Fe12ZnInGe2 (I4/mmm)

Fe12ZnInGe2 was derived from Fe6GaGe (P4/mmm; itself a constructed crystal) by replacing Ga by Zn, then replacing 50% of the Zn by In in an ordered pattern.

Method
We optimised the atoms and lattice with plane-wave r2SCAN in VASP, keeping the symmetry. For comparison we relaxed it with PBEsol (Quantum ESPRESSO) and the machine-learned potential SevenNet-l3i5.

Computing times, on virtual CPUs of a shared Intel Xeon server
Method | k-points | One run
r2SCAN (VASP) | 7×7×7 | not given
r2SCAN (GPAW) | 7×7×7 | 40 min on 8 CPUs
PBEsol (Quantum ESPRESSO) | 7×7×7 | not given
SevenNet-l3i5 | n/a | 1.6 s on 1 CPU
PBEsol+DMFT (w2dynamics) | 8×8×8 | not given
One run is the wall time to compute the 16-atom cell from scratch, at fixed geometry with those k-points, plus any analysis of its bands, orbitals and charges, which differs between methods. DMFT's k-points and times are for primitive cells, which can have fewer atoms, and one run covers its bands and all the iterations of its loop.

The density of states is a broadened average over interpolated bands, and can be 20% or more from the value at the Fermi level itself. The spins were started parallel, and another order may lie lower.

Properties
Formation energy (eV/atom): r2SCAN gives 0.000, PBEsol gives −0.020, SevenNet-l3i5 gives −0.057
Spin moment per atom (μB): r2SCAN gives 1.87, PBEsol gives 1.72
Volume per atom (Å³): r2SCAN gives 12.53, PBEsol gives 11.98, SevenNet-l3i5 gives 12.54
Bulk modulus (GPa): SevenNet-l3i5 gives 181
Density of states within 0.4 eV of E_F (states/eV per atom): r2SCAN gives 0.53, PBEsol gives 0.59

It has no band gap in r2SCAN, and the states at the Fermi level are mainly Fe d. Dynamical mean-field theory (PBEsol+DMFT in w2dynamics; U = 6.6 eV and J = 0.82 eV on Fe d) describes the paramagnet at 600 K. Such results depend on U and J. The paramagnet is a bad metal, in which d electrons of Fe scatter too strongly to form quasiparticles, so it has no mass enhancement. It has unscreened d moments of up to 2.0 μB.

Stability
At 0 K, SevenNet-l3i5 finds no imaginary vibration in a supercell of 64 atoms. Its r2SCAN energy of mixing from Fe6ZnGe and Fe6InGe in the P4/mmm structure is +10 meV/atom.

Structure
data_Fe12ZnInGe2
_symmetry_space_group_name_H-M 'I4/mmm'
_symmetry_Int_Tables_number 139
_cell_length_a 5.245
_cell_length_b 5.245
_cell_length_c 14.579
_cell_angle_alpha 90
_cell_angle_beta 90
_cell_angle_gamma 90
loop_
_atom_site_label
_atom_site_fract_x
_atom_site_fract_y
_atom_site_fract_z
Fe1 0 0.5 0
Fe2 0 0.5 0.25
Fe3 0.2559 0.2559 0.1282
In1 0 0 0
Zn1 0 0 0.5
Ge1 0 0 0.2467